Relaxed crystal structures

MgHgCd2S4 (I-42m), relaxed in HSEsol:
{"group": "I-42m", "cell": {"a": 5.768, "c": 11.587}, "sites": [["Mg", "2a", 0, 0, 0], ["Hg", "2b", 0, 0, 0.5], ["Cd", "4d", 0, 0.5, 0.25], ["S", "8i", 0.2427, 0.2427, 0.123]]}

Mg3Hg4Cd8SnS16 (P-4m2), relaxed in HSEsol:
{"group": "P-4m2", "cell": {"a": 8.221, "c": 11.701}, "sites": [["Sn", "1a", 0, 0, 0], ["Mg", "1b", 0.5, 0.5, 0], ["Mg", "2g", 0, 0.5, 0.4997], ["Hg", "1d", 0, 0, 0.5], ["Hg", "1c", 0.5, 0.5, 0.5], ["Hg", "2g", 0, 0.5, 0.003], ["Cd", "8l", 0.2529, 0.2548, 0.2551], ["S", "4j", 0.2649, 0, 0.1373], ["S", "4k", 0.2573, 0.5, 0.1239], ["S", "4j", 0.2574, 0, 0.6223], ["S", "4k", 0.2443, 0.5, 0.6187]]}

Mg3Hg4Cd8SnS16 (Pm), relaxed in HSEsol:
{"group": "Pm", "cell": {"a": 8.158, "b": 8.208, "c": 11.727, "beta": 91.61}, "sites": [["Sn", "1a", 0.9468, 0, 0.9872], ["Mg", "1b", 0.5024, 0.5, -0.0009], ["Mg", "1b", -0.0018, 0.5, 0.5001], ["Mg", "1a", 0.4997, 0, 0.4985], ["Hg", "1a", -0.0011, 0, 0.4997], ["Hg", "1b", 0.4894, 0.5, 0.4974], ["Hg", "1b", 0.0009, 0.5, 0.0028], ["Hg", "1a", 0.4858, 0, 1.0011], ["Cd", "2c", 0.2407, 0.2474, 0.2464], ["Cd", "2c", 0.7391, 0.2602, 0.2598], ["Cd", "2c", 0.2662, 0.2515, 0.7446], ["Cd", "2c", 0.7545, 0.2538, 0.7457], ["S", "1a", 0.2192, 0, 0.1149], ["S", "1a", 0.7049, 0, 0.1552], ["S", "2c", 0.0167, 0.2629, 0.8643], ["S", "1b", 0.2635, 0.5, 0.1237], ["S", "1b", 0.7483, 0.5, 0.1243], ["S", "2c", 0.5124, 0.2556, 0.8781], ["S", "1a", 0.2626, 0, 0.622], ["S", "1a", 0.7464, 0, 0.6228], ["S", "2c", 0, 0.2576, 0.3782], ["S", "1b", 0.2444, 0.5, 0.6213], ["S", "1b", 0.7544, 0.5, 0.6178], ["S", "2c", 0.4887, 0.2442, 0.3795]]}

TlMg3Hg4Cd8S16 (P-42m), relaxed in HSEsol:
{"group": "P-42m", "cell": {"a": 11.614, "c": 11.684}, "sites": [["Tl", "1a", 0, 0, 0], ["Tl", "1d", 0.5, 0.5, 0], ["Mg", "2e", 0.5, 0, 0], ["Mg", "4n", 0.2505, 0.2505, 0.5008], ["Hg", "1c", 0, 0, 0.5], ["Hg", "1b", 0.5, 0.5, 0.5], ["Hg", "2f", 0.5, 0, 0.5], ["Hg", "4n", 0.2456, 0.2456, -0.0073], ["Cd", "8o", -0.0001, 0.2548, 0.2559], ["Cd", "8o", 0.5006, 0.2489, 0.2528], ["S", "4n", 0.1409, 0.1409, 0.1438], ["S", "4n", 0.6241, 0.6241, 0.1255], ["S", "8o", 0.6201, 0.1214, 0.1248], ["S", "4n", 0.372, 0.372, 0.6232], ["S", "4n", 0.871, 0.871, 0.6224], ["S", "8o", 0.8695, 0.3742, 0.6189]]}

Mg3Hg4Cd8InS16 (P-4m2), relaxed in HSEsol:
{"group": "P-4m2", "cell": {"a": 8.217, "c": 11.614}, "sites": [["Mg", "1a", 0, 0, 0], ["Mg", "2g", 0, 0.5, 0.4998], ["Hg", "1c", 0.5, 0.5, 0.5], ["Hg", "1d", 0, 0, 0.5], ["Hg", "2g", 0, 0.5, 0.0046], ["Cd", "8l", 0.2467, 0.2495, 0.2529], ["In", "1b", 0.5, 0.5, 0], ["S", "4j", 0.2409, 0, 0.8757], ["S", "4j", 0.2576, 0, 0.3786], ["S", "4k", 0.2426, 0.5, 0.3779], ["S", "4k", 0.2528, 0.5, 0.8733]]}

Tl2Mg7Hg7Cd16S32 (P-42m), relaxed in HSEsol:
{"group": "P-42m", "cell": {"a": 11.605, "c": 11.665}, "sites": [["Tl", "1a", 0, 0, 0], ["Mg", "1d", 0.5, 0.5, 0], ["Mg", "2e", 0.5, 0, 0], ["Mg", "4n", 0.2489, 0.2489, 0.4978], ["Hg", "1c", 0, 0, 0.5], ["Tl", "1b", 0.5, 0.5, 0.5], ["Hg", "2f", 0.5, 0, 0.5], ["Hg", "4n", 0.252, 0.252, 0.9997], ["Cd", "8o", -0.0007, 0.2545, 0.2543], ["Cd", "8o", 0.4965, 0.2485, 0.2477], ["S", "4n", 0.1408, 0.1408, 0.1432], ["S", "4n", 0.6181, 0.6181, 0.1238], ["S", "8o", 0.6208, 0.1225, 0.1239], ["S", "4n", 0.3725, 0.3725, 0.6225], ["S", "4n", 0.8705, 0.8705, 0.6223], ["S", "8o", 0.8698, 0.3747, 0.6197]]}
